Relaxed surfaces of Fe2NiPd (P4/mmm)

Miller indices refer to the conventional cell with roughly a = 2.6 Å, c = 7.3 Å. A slab's termination, or an adsorbate's site, needn't be the most stable one. Unless it was free, the lattice is the bulk crystal's, which may come from another functional.

A (102) slab (10 Fe, 5 Ni and 5 Pd atoms, net moment 36 μB), relaxed in r2SCAN:
20
Lattice="2.6244 0 0 0 8.9396 0 0 0 22.923" pbc="T T F"
Pd 0 2.964 7.142
Fe 1.312 0.475 7.232
Ni 0 7.296 7.334
Fe 1.312 5.242 7.386
Pd 0 1.379 9.297
Fe 1.312 7.966 9.275
Fe 1.312 3.682 9.382
Ni 0 5.808 9.396
Fe 1.312 6.442 11.429
Fe 1.312 2.191 11.494
Ni 0 4.317 11.461
Pd 0 8.787 11.461
Ni 0 2.826 13.527
Fe 1.312 4.952 13.541
Fe 1.312 0.667 13.648
Pd 0 7.254 13.626
Fe 1.312 3.392 15.537
Ni 0 1.338 15.589
Fe 1.312 8.158 15.691
Pd 0 5.67 15.781

A (001) slab (4 Fe, 2 Ni and 2 Pd atoms, net moment 14.3 μB), relaxed in r2SCAN with the first 4 atoms held:
8
Lattice="2.6244 0 0 0 2.6244 0 0 0 26.8201" pbc="T T F"
Ni 0 0 10.758
Fe 1.312 1.312 12.444
Pd 0 0 14.376
Fe 1.312 1.312 16.309
Pd 0 0 7.194
Fe 1.312 1.312 9.063
Ni 0 0 18.009
Fe 1.312 1.312 19.668

A (101) slab (20 Fe, 10 Ni and 10 Pd atoms, net moment 72.3 μB), relaxed in r2SCAN:
40
Lattice="2.6244 0 0 0 15.3953 0 0 0 26.616" pbc="T T F"
Ni 0 15.342 7.392
Fe 1.312 13.357 7.945
Fe 1.312 5.617 8.012
Pd 0 3.368 8.261
Pd 0 11.092 8.291
Fe 1.312 1.125 9.014
Fe 1.312 8.775 9.037
Ni 0 6.792 9.654
Ni 0 14.493 9.701
Fe 1.312 4.72 10.241
Fe 1.312 12.424 10.231
Pd 0 2.497 10.825
Pd 0 10.206 10.818
Fe 1.312 7.936 11.429
Fe 1.312 0.218 11.492
Ni 0 5.883 12.074
Ni 0 13.555 12.072
Fe 1.312 11.565 12.747
Fe 1.312 3.874 12.764
Pd 0 1.612 13.308
Pd 0 9.309 13.308
Fe 1.312 7.054 13.869
Fe 1.312 14.745 13.852
Ni 0 5.064 14.544
Ni 0 12.736 14.542
Fe 1.312 3.006 15.124
Fe 1.312 10.683 15.187
Pd 0 0.727 15.791
Pd 0 8.413 15.798
Fe 1.312 6.195 16.385
Fe 1.312 13.899 16.375
Ni 0 4.126 16.915
Ni 0 11.827 16.962
Fe 1.312 2.098 17.602
Fe 1.312 9.844 17.579
Pd 0 7.527 18.325
Pd 0 15.251 18.355
Fe 1.312 13.002 18.604
Fe 1.312 5.262 18.671
Ni 0 3.277 19.224

A (110) slab (12 Fe, 6 Ni and 6 Pd atoms, net moment 43.5 μB), relaxed in r2SCAN:
24
Lattice="3.7115 0 0 0 7.2364 0 0 0 23.5588" pbc="T T F"
Pd 1.856 3.618 6.981
Fe 0 1.553 7.206
Fe 0 5.683 7.206
Ni 1.856 0 7.37
Pd 0 3.618 8.885
Fe 1.856 1.733 9.011
Fe 1.856 5.504 9.011
Ni 0 0 9.08
Pd 1.856 3.618 10.837
Ni 1.856 0 10.865
Fe 0 1.701 10.856
Fe 0 5.535 10.856
Ni 0 0 12.694
Fe 1.856 1.701 12.703
Pd 0 3.618 12.722
Fe 1.856 5.535 12.703
Ni 1.856 0 14.479
Fe 0 1.733 14.547
Fe 0 5.504 14.547
Pd 1.856 3.618 14.674
Ni 0 0 16.189
Fe 1.856 1.553 16.352
Fe 1.856 5.683 16.352
Pd 0 3.618 16.578
